Relaxed surfaces of Ca27C27HgSe8 (P-6m2)

Miller indices refer to the conventional cell with roughly a = 12.4 Å, c = 9.4 Å. A slab's termination, or an adsorbate's site, needn't be the most stable one. Unless it was free, the lattice is the bulk crystal's, which may come from another functional.

A (10-10) slab (27 C, 27 Ca, 1 Hg and 8 Se atoms), relaxed in r2SCAN with the first 27 atoms held:
63
Lattice="9.3004 0 0 0 12.202 0 0 0 25.5873" pbc="T T F"
Se 4.65 2.01 10.967
Ca 0 6.101 11.032
Se 4.65 6.101 11.032
Se 4.65 10.192 10.967
Ca 0 2.023 11.052
Ca 0 10.179 11.052
Ca 2.829 0 12.197
Ca 6.472 0 12.197
Ca 2.835 4.061 12.21
Ca 6.465 4.061 12.21
Ca 2.835 8.141 12.21
Ca 6.465 8.141 12.21
C 0 2.03 13.383
C 1.33 2.035 13.38
C 7.97 2.035 13.38
C 0 6.101 13.386
C 1.329 6.101 13.378
C 7.971 6.101 13.378
C 0 10.172 13.383
C 1.33 10.167 13.38
C 7.97 10.167 13.38
Ca 0 0 14.555
Se 4.65 0 14.555
Ca 0 4.045 14.554
Se 4.65 4.112 14.608
Se 4.65 8.09 14.608
Ca 0 8.157 14.554
Hg 4.65 0 7.305
Se 4.65 3.96 7.578
Se 4.65 8.242 7.578
Ca 2.859 6.101 8.777
Ca 6.441 6.101 8.777
Ca 2.705 2.257 8.873
Ca 6.596 2.257 8.873
Ca 2.705 9.945 8.873
Ca 6.596 9.945 8.873
C 0 0 9.7
C 0 4.071 9.762
C 0 8.131 9.762
C 1.331 0 9.858
C 7.97 0 9.858
C 1.326 4.082 9.909
C 7.975 4.082 9.909
C 1.326 8.12 9.909
C 7.975 8.12 9.909
Ca 2.689 2.036 15.643
Ca 6.611 2.036 15.643
Ca 2.671 6.101 15.645
Ca 6.63 6.101 15.645
Ca 2.689 10.166 15.643
Ca 6.611 10.166 15.643
C 1.33 0 16.8
C 7.97 0 16.8
C 1.33 4.061 16.804
C 7.971 4.061 16.804
C 1.33 8.141 16.804
C 7.971 8.141 16.804
C 0 0 16.854
C 0 4.063 16.856
C 0 8.139 16.856
Ca 0 2.031 18.142
Ca 0 6.101 18.137
Ca 0 10.171 18.142

A (20-21) slab (81 C, 81 Ca, 3 Hg and 24 Se atoms), relaxed in r2SCAN with the first 80 atoms held:
189
Lattice="12.202 0 0 6.101 21.393 0 0 0 29.1877" pbc="T T F"
Se 12.202 0.563 11.724
Se 4.112 0.537 11.77
Se 8.09 0.537 11.77
Ca 8.143 19.79 11.849
Ca 16.261 19.79 11.849
Ca 6.101 13.132 12.104
C 6.101 17.909 12.127
C 10.132 17.922 12.108
C 14.273 17.922 12.108
Ca 10.095 13.227 12.215
Ca 14.309 13.227 12.215
C 2.035 4.03 12.342
C 6.101 4.032 12.341
C 10.167 4.03 12.342
Ca 8.123 16.182 12.473
Ca 12.202 16.173 12.49
Ca 16.281 16.182 12.473
C 2.03 5.186 13.002
C 6.101 5.184 13.005
C 10.172 5.186 13.002
Se 10.192 10.422 13.199
Se 14.212 10.422 13.199
Se 6.101 10.39 13.255
Ca 4.061 8.23 13.383
Ca 8.141 8.23 13.383
Ca 12.202 8.231 13.368
Ca 2.042 1.565 13.649
Ca 10.16 1.565 13.649
Ca 6.101 1.724 13.636
C 2.035 6.344 13.656
C 6.101 6.344 13.655
C 10.167 6.344 13.656
C 12.202 13.834 13.91
C 4.069 13.857 13.876
C 8.133 13.857 13.876
Ca 4.045 4.607 14.02
Ca 8.157 4.607 14.02
Ca 12.202 4.607 14.021
C 8.139 15.014 14.529
C 12.202 15.004 14.547
C 16.265 15.014 14.529
Se 8.203 20.211 14.797
Hg 12.202 20.216 14.787
Se 16.201 20.211 14.797
Ca 10.095 17.917 14.879
Ca 14.309 17.917 14.879
Ca 6.101 18.062 14.905
Ca 4.061 11.387 15.176
Ca 8.141 11.387 15.176
Ca 12.202 11.399 15.167
C 8.133 16.168 15.189
C 12.202 16.151 15.227
C 16.271 16.168 15.189
C 4.03 2.299 15.386
C 8.172 2.299 15.386
C 12.202 2.289 15.407
Ca 6.101 14.433 15.552
Ca 10.179 14.423 15.569
Ca 14.225 14.423 15.569
C 12.202 3.449 16.059
C 4.051 3.451 16.055
C 8.151 3.451 16.055
Ca 6.101 6.413 16.3
Se 12.202 8.65 16.318
Ca 2.042 6.484 16.443
Ca 10.16 6.484 16.443
Se 4.112 8.624 16.364
Se 8.09 8.624 16.364
C 4.03 4.616 16.702
C 8.172 4.616 16.702
C 12.202 4.603 16.721
Ca 6.101 21.218 16.698
Ca 10.095 21.314 16.809
Ca 14.309 21.314 16.809
C 6.101 12.119 16.935
C 10.167 12.117 16.936
C 14.237 12.117 16.936
Ca 2.022 2.876 17.067
Ca 6.101 2.867 17.084
Ca 10.18 2.876 17.067
Ca 2.011 5.036 7.946
Ca 10.191 5.036 7.946
Ca 6.101 5.04 7.976
C 8.11 17.287 8.313
C 16.294 17.287 8.313
C 12.202 17.372 8.384
C 8.112 18.594 8.44
C 16.292 18.594 8.44
C 12.202 18.674 8.55
Se 2.036 2.384 8.617
Se 6.101 2.393 8.614
Se 10.166 2.384 8.617
Ca 12.202 0.029 8.815
Ca 4.035 0.061 8.813
Ca 8.167 0.061 8.813
C 8.136 19.838 8.961
C 16.268 19.838 8.961
C 12.202 19.928 9.022
C 12.202 5.84 9.196
C 4.059 5.857 9.18
C 8.143 5.857 9.18
Ca 8.124 15.082 9.263
Ca 16.28 15.082 9.263
Ca 12.202 15.241 9.314
Ca 6.101 18.019 9.436
Ca 10.12 18.014 9.404
Ca 14.284 18.014 9.404
C 12.202 7.04 9.803
C 4.072 7.058 9.774
C 8.13 7.058 9.774
Hg 12.202 12.027 9.825
Se 3.957 12.15 10.045
Se 8.245 12.15 10.045
Ca 10.009 9.792 10.408
Ca 14.395 9.792 10.408
Ca 6.101 9.986 10.414
Ca 4.063 3.231 10.612
Ca 8.139 3.231 10.612
Ca 12.202 3.233 10.618
C 4.094 8.093 10.605
C 8.108 8.093 10.605
C 12.202 8.056 10.651
C 6.101 15.539 10.914
C 10.141 15.544 10.907
C 14.263 15.544 10.907
Ca 2.035 6.385 10.966
Ca 10.167 6.385 10.966
Ca 6.101 6.451 10.984
C 6.101 16.75 11.478
C 10.156 16.756 11.472
C 14.248 16.756 11.472
Ca 12.202 19.745 11.561
C 6.101 13.276 17.582
C 10.171 13.276 17.581
C 14.234 13.276 17.581
Se 10.22 18.525 17.704
Se 14.184 18.525 17.704
Se 6.101 18.455 17.759
Ca 8.141 16.258 17.986
Ca 12.202 16.26 17.993
Ca 16.263 16.258 17.986
Ca 6.101 9.852 18.18
C 6.101 14.443 18.208
C 10.17 14.449 18.204
C 14.234 14.449 18.204
Ca 10.16 9.544 18.436
Ca 14.244 9.544 18.436
C 1.986 0.401 18.531
C 10.216 0.401 18.531
Ca 4.052 12.741 18.64
Ca 8.15 12.741 18.64
Ca 12.202 12.657 18.586
C 6.101 0.495 18.679
C 2.108 1.605 19.079
C 10.094 1.605 19.079
C 6.101 1.737 19.167
Ca 4.008 4.666 19.34
Ca 8.194 4.666 19.34
Ca 12.202 4.966 19.33
Se 2.178 6.779 19.401
Se 10.024 6.779 19.401
C 2.173 2.822 19.617
C 10.029 2.822 19.617
Ca 8.138 19.347 19.583
Ca 16.266 19.347 19.583
Ca 12.202 19.396 19.614
C 6.101 2.962 19.696
C 4.187 10.509 19.953
C 8.015 10.509 19.953
C 12.202 10.527 20.01
Ca 12.202 1.305 20.242
Hg 6.101 7.246 20.268
Ca 4.114 1.313 20.486
Ca 8.088 1.313 20.486
C 4.141 11.64 20.685
C 8.061 11.64 20.685
C 12.202 11.673 20.695
Se 8.127 16.737 20.795
Se 16.277 16.737 20.795
Se 12.202 16.79 20.812
Ca 10.191 14.77 20.93
Ca 14.213 14.77 20.93
Ca 6.101 14.716 20.955
C 3.949 12.803 21.278
C 8.253 12.803 21.278
C 12.202 12.834 21.332
Ca 6.101 10.421 21.53
Ca 10.138 11.115 21.67
Ca 14.266 11.115 21.67

A (11-20) slab (54 C, 54 Ca, 2 Hg and 16 Se atoms), relaxed in r2SCAN with the first 84 atoms held:
126
Lattice="9.3004 0 0 0 21.1346 0 0 0 29.3033" pbc="T T F"
Ca 0 0 11.601
Hg 4.65 0 11.601
C 0 2.367 11.601
C 1.333 2.391 11.601
C 7.968 2.391 11.601
Ca 2.829 4.687 11.601
Ca 6.472 4.687 11.601
Ca 0 7.045 11.601
Se 4.65 7.045 11.601
C 0 9.389 11.601
C 1.33 9.395 11.601
C 7.97 9.395 11.601
Ca 2.835 11.734 11.601
Ca 6.465 11.734 11.601
Ca 0 14.09 11.601
Se 4.65 14.09 11.601
C 0 16.443 11.601
C 1.329 16.436 11.601
C 7.971 16.436 11.601
Ca 2.697 18.702 11.601
Ca 6.604 18.702 11.601
Ca 0 3.542 13.624
Se 4.65 3.457 13.611
C 0 5.873 13.631
C 1.33 5.87 13.636
C 7.97 5.87 13.636
Ca 2.829 8.224 13.643
Ca 6.472 8.224 13.643
Ca 0 10.548 13.623
C 0 12.913 13.639
C 1.329 12.917 13.633
C 7.971 12.917 13.633
Ca 2.835 15.267 13.641
Ca 6.465 15.267 13.641
Se 4.65 17.665 13.59
Ca 2.697 1.216 13.708
Ca 6.604 1.216 13.708
Se 4.65 10.579 13.703
Ca 0 17.611 13.657
C 1.333 19.939 13.672
C 7.968 19.939 13.672
C 0 19.951 13.651
Se 4.65 0.012 15.6
Ca 0 7.044 15.646
C 1.333 9.372 15.632
C 7.968 9.372 15.632
Ca 2.697 11.784 15.595
Ca 6.604 11.784 15.595
C 0 2.346 15.664
C 1.329 2.349 15.671
C 7.971 2.349 15.671
Ca 2.835 4.7 15.662
Ca 6.465 4.7 15.662
Se 4.65 7.098 15.713
C 0 9.384 15.653
Se 4.65 14.025 15.692
Ca 0 14.11 15.679
C 0 16.44 15.672
C 1.33 16.437 15.667
C 7.97 16.437 15.667
Ca 2.829 18.791 15.66
Ca 6.472 18.791 15.66
Ca 0 21.116 15.68
Ca 2.835 1.167 17.702
Ca 6.465 1.167 17.702
Ca 0 3.522 17.702
Se 4.65 3.522 17.702
C 0 5.876 17.702
C 1.329 5.868 17.702
C 7.971 5.868 17.702
Ca 2.697 8.134 17.702
Ca 6.604 8.134 17.702
Ca 0 10.567 17.702
Hg 4.65 10.567 17.702
C 0 12.934 17.702
C 1.333 12.958 17.702
C 7.968 12.958 17.702
Ca 2.829 15.254 17.702
Ca 6.472 15.254 17.702
Ca 0 17.612 17.702
Se 4.65 17.612 17.702
C 0 19.956 17.702
C 1.33 19.962 17.702
C 7.97 19.962 17.702
Ca 0 7.304 7.591
C 0 9.619 7.641
Se 4.65 13.924 7.58
C 1.319 9.525 7.817
C 7.981 9.525 7.817
Ca 2.703 11.829 7.879
Ca 6.598 11.829 7.879
C 0 13.085 9.463
Ca 0 3.503 9.558
C 0 5.891 9.561
C 1.331 5.911 9.618
C 7.969 5.911 9.618
Ca 2.663 8.316 9.647
Ca 6.637 8.316 9.647
Se 4.65 10.446 9.557
C 1.323 12.999 9.618
C 7.977 12.999 9.618
Ca 0 10.73 9.681
Ca 2.848 15.295 9.676
Ca 6.453 15.295 9.676
Se 4.65 17.739 9.687
Ca 0 0.162 19.622
Ca 2.848 4.728 19.627
Ca 6.453 4.728 19.627
Se 4.65 7.172 19.616
C 1.323 2.432 19.685
C 7.977 2.432 19.685
Ca 0 14.07 19.746
C 0 16.458 19.742
C 1.331 16.478 19.685
C 7.969 16.478 19.685
Ca 2.663 18.883 19.657
Ca 6.637 18.883 19.657
Se 4.65 21.013 19.747
C 0 2.517 19.84
Ca 2.703 1.262 21.425
Ca 6.598 1.262 21.425
C 1.319 20.092 21.486
C 7.981 20.092 21.486
Se 4.65 3.357 21.723
Ca 0 17.871 21.712
C 0 20.186 21.662

A (11-21) slab (81 C, 81 Ca, 3 Hg and 24 Se atoms), relaxed in r2SCAN with the first 96 atoms held:
189
Lattice="15.3423 0 0 0.7856 15.3222 0 0 0 31.6527" pbc="T T F"
Ca 10.586 1.965 12.25
Ca 5.597 6.995 12.23
Ca 0.876 12.176 12.248
C 7.252 0.415 12.393
Ca 4.029 3.801 12.4
C 2.407 5.522 12.386
Ca 14.52 8.935 12.371
C 12.906 10.629 12.377
Ca 9.64 14.045 12.399
Ca 0.689 2.265 12.536
Ca 6.333 12.481 12.539
Ca 11.317 7.395 12.611
C 8.063 1.181 13.119
C 3.207 6.288 13.121
C 13.73 11.395 13.09
Se 10.055 4.768 13.203
Se 5.276 9.781 13.22
Se 15.677 14.91 13.297
C 3.213 1.435 13.361
C 13.706 6.54 13.361
C 8.821 11.678 13.36
Ca 12.911 13.943 13.808
Ca 7.353 3.753 13.935
Ca 2.504 8.862 13.94
Ca 5.638 0.498 14.091
C 4.023 2.197 14.091
Ca 0.786 5.605 14.091
C 14.507 7.311 14.091
Ca 11.276 10.712 14.091
C 9.646 12.428 14.091
Ca 12.787 4.055 14.241
Ca 3.084 14.274 14.247
Ca 7.965 9.245 14.373
C 4.826 2.967 14.82
C 15.318 8.071 14.82
C 10.437 13.213 14.821
Se 6.858 6.532 14.884
Se 11.727 1.334 14.961
Se 1.933 11.627 14.978
C 15.322 3.222 15.06
C 10.468 8.296 15.091
C 5.617 13.433 15.063
Ca 8.977 0.417 15.642
Ca 4.126 5.53 15.646
Ca 14.586 10.502 15.57
Ca 2.421 2.274 15.781
C 0.786 3.982 15.795
Ca 12.885 7.381 15.81
C 11.276 9.08 15.804
Ca 8.031 12.516 15.782
C 6.423 14.203 15.788
Ca 9.561 5.851 15.933
Ca 4.705 10.953 15.931
Ca 14.493 0.871 15.951
C 1.591 4.753 16.518
C 7.23 14.965 16.522
Se 8.457 3.176 16.641
Se 3.605 8.283 16.641
C 12.083 9.831 16.553
Hg 14.095 13.39 16.641
C 2.41 15.217 16.73
C 12.088 5.005 16.761
C 7.233 10.113 16.764
Ca 5.728 2.21 17.35
Ca 11.235 12.351 17.332
Ca 0.882 7.321 17.351
C 2.416 0.663 17.478
Ca 14.493 4.079 17.5
C 12.89 5.771 17.495
Ca 9.667 9.158 17.501
C 8.044 10.878 17.488
Ca 4.816 14.291 17.473
Ca 11.185 2.515 17.64
Ca 6.327 7.621 17.637
Ca 1.612 12.752 17.713
C 3.24 1.429 18.192
C 13.701 6.537 18.22
C 8.845 11.644 18.222
Se 15.693 10.124 18.305
Se 10.914 15.138 18.322
Se 5.187 4.944 18.399
C 13.673 1.712 18.461
C 8.851 6.791 18.462
C 4.002 11.896 18.463
Ca 2.42 3.977 18.91
Ca 12.99 9.109 19.036
Ca 8.142 14.218 19.041
Ca 0.786 0.746 19.192
C 14.498 2.462 19.192
Ca 11.276 5.854 19.192
C 9.661 7.553 19.192
Ca 6.423 10.961 19.192
C 4.802 12.667 19.192
Ca 7.937 4.308 19.348
Ca 3.083 9.412 19.342
Ca 13.603 14.601 19.474
Ca 5.726 1.61 7.765
Se 5.088 14.612 8.145
C 7.921 0.902 8.462
C 3.622 5.914 8.669
Ca 0.974 10.131 8.825
C 14.203 11.039 8.776
Ca 10.296 0.213 8.936
C 8.693 1.872 8.952
Ca 6.006 5.532 8.965
C 4.203 7.016 9.1
C 14.871 12.133 9.12
Ca 2.354 14.06 9.118
Ca 2.659 3.808 9.261
Ca 7.776 13.965 9.299
Ca 13.103 8.953 9.359
C 9.496 2.583 9.732
C 15.431 13.19 9.711
Se 1.184 1.385 9.819
Se 11.806 6.539 9.823
C 4.76 7.971 9.843
C 4.942 2.834 9.853
Se 7.013 11.235 9.906
Hg 7.546 8.167 10.089
C 15.361 8.025 10.192
C 10.41 13.195 10.16
Ca 9.602 4.942 10.312
Ca 2.37 7.027 10.532
Ca 12.954 12.235 10.52
C 5.585 3.732 10.597
Ca 4.344 10.232 10.635
Ca 13.889 0.136 10.702
C 11.312 13.974 10.731
Ca 3.962 0.476 10.843
Ca 7.305 2.12 10.798
C 0.878 8.847 10.791
Ca 14.311 5.604 10.941
Ca 9.58 10.851 10.963
C 12.196 14.79 11.316
C 6.274 4.529 11.405
C 1.723 9.693 11.364
Se 3.619 13.125 11.537
Se 13.322 2.948 11.574
C 1.607 4.728 11.677
C 12.059 9.855 11.688
C 7.207 14.949 11.728
C 15.362 3.232 19.848
C 10.482 8.335 19.876
C 5.612 13.463 19.892
Se 6.835 1.597 20.039
Se 1.996 6.649 20.012
Se 12.517 11.899 19.958
C 5.571 8.628 20.18
C 10.355 3.48 20.271
C 0.768 13.697 20.465
Ca 4.108 0.699 20.577
Ca 14.576 5.779 20.739
Ca 9.745 10.868 20.749
Ca 12.753 2.485 20.797
Ca 7.974 7.611 20.785
Ca 4.794 6.268 20.9
C 6.387 9.355 20.932
Ca 9.58 0.91 20.976
C 11.173 4.251 20.989
Ca 15.336 11.139 20.999
Ca 3.218 12.849 21.039
C 1.608 14.595 21.002
C 1.664 0.171 21.501
C 7.279 10.041 21.643
C 12.037 4.99 21.68
C 7.078 5.394 21.745
Se 13.999 8.505 21.673
Se 9.066 13.66 21.769
C 11.981 0.083 21.932
C 2.206 10.204 21.877
Hg 5.16 3.446 21.977
Ca 0.755 2.53 22.25
Ca 11.298 7.677 22.326
Ca 6.463 12.413 22.298
C 3.168 10.942 22.44
Ca 1.283 7.963 22.52
Ca 11.739 13.103 22.509
C 12.781 0.933 22.577
C 7.83 6.132 22.564
Ca 9.449 4.435 22.71
C 4.256 11.604 22.784
Ca 15.371 14.697 22.8
Ca 4.842 9.291 22.862
C 13.764 1.747 22.966
C 8.846 6.863 23.029
Se 0.386 5.168 23.376
Se 10.82 10.393 23.412
Ca 13.224 4.037 23.785
Ca 8.4 9.129 23.838
